Relaxed structures from a DFT study of a free-standing 0.78 nm thick (111) film of RuAl (Pm-3m); 9 atomic layers, both faces Al-terminated

They can include metastable forms, forms that only their symmetry keeps from distorting, and reference structures, such as a clean host or a free molecule. Many lattices were held, and may come from another functional.

A film (5 Al and 4 Ru atoms), relaxed in PBEsol:
9
Lattice="4.2186 0 0 2.1093 3.6534 0 0 0 21.9" pbc="T T F"
Al 2.109 1.218 7.683
Ru 4.219 2.436 8.341
Al 0 0 9.224
Ru 2.109 1.218 10.144
Al 4.219 2.436 10.95
Ru 0 0 11.756
Al 2.109 1.218 12.676
Ru 4.219 2.436 13.559
Al 0 0 14.217

A film (5 Al and 4 Ru atoms), relaxed in r2SCAN:
9
Lattice="4.2186 0 0 2.1093 3.6534 0 0 0 21.9" pbc="T T F"
Al 2.109 1.218 7.683
Ru 4.219 2.436 8.3
Al 0 0 9.241
Ru 2.109 1.218 10.125
Al 4.219 2.436 10.95
Ru 0 0 11.775
Al 2.109 1.218 12.659
Ru 4.219 2.436 13.6
Al 0 0 14.217
